Relaxed crystal structures

Pm3Al (P63/mmc), relaxed in r2SCAN:
{"group": "P6_3/mmc", "cell": {"a": 7.048, "c": 5.354}, "sites": [["Pm", "6h", 0.8215, 0.643, 0.25], ["Al", "2c", "1/3", "2/3", 0.25]]}

Y3Tl (P63/mmc), relaxed in r2SCAN:
{"group": "P6_3/mmc", "cell": {"a": 6.892, "c": 5.662}, "sites": [["Y", "6h", 0.8289, 0.6578, 0.25], ["Tl", "2c", "1/3", "2/3", 0.25]]}

Lu3Tl (P63/mmc), relaxed in r2SCAN:
{"group": "P6_3/mmc", "cell": {"a": 6.663, "c": 5.505}, "sites": [["Lu", "6h", 0.8317, 0.6634, 0.25], ["Tl", "2c", "1/3", "2/3", 0.25]]}

Sc3Al (P63/mmc), relaxed in r2SCAN:
{"group": "P6_3/mmc", "cell": {"a": 6.301, "c": 5.075}, "sites": [["Sc", "6h", 0.8287, 0.6574, 0.25], ["Al", "2c", "1/3", "2/3", 0.25]]}

Sc3Tl (P63/mmc), relaxed in r2SCAN:
{"group": "P6_3/mmc", "cell": {"a": 6.38, "c": 5.239}, "sites": [["Sc", "6h", 0.8309, 0.6618, 0.25], ["Tl", "2c", "1/3", "2/3", 0.25]]}

Fe3Ga (P63/mmc), relaxed in r2SCAN:
{"group": "P6_3/mmc", "cell": {"a": 5.163, "c": 4.228}, "sites": [["Fe", "6h", 0.8405, 0.681, 0.25], ["Ga", "2c", "1/3", "2/3", 0.25]]}

Fe3Ga (P63/mmc), relaxed in PBEsol:
{"group": "P6_3/mmc", "cell": {"a": 5.093, "c": 4.11}, "sites": [["Fe", "6h", 0.8402, 0.6804, 0.25], ["Ga", "2c", "1/3", "2/3", 0.25]]}

Sc3Ga (P63/mmc), relaxed in r2SCAN:
{"group": "P6_3/mmc", "cell": {"a": 6.217, "c": 5.039}, "sites": [["Sc", "6h", 0.8281, 0.6562, 0.25], ["Ga", "2c", "1/3", "2/3", 0.25]]}

Sc3Al (P63/mmc), relaxed in PBEsol:
{"group": "P6_3/mmc", "cell": {"a": 6.237, "c": 4.978}, "sites": [["Sc", "6h", 0.8282, 0.6564, 0.25], ["Al", "2c", "1/3", "2/3", 0.25]]}

Sc3Ga (P63/mmc), relaxed in PBEsol:
{"group": "P6_3/mmc", "cell": {"a": 6.159, "c": 4.943}, "sites": [["Sc", "6h", 0.8279, 0.6558, 0.25], ["Ga", "2c", "1/3", "2/3", 0.25]]}
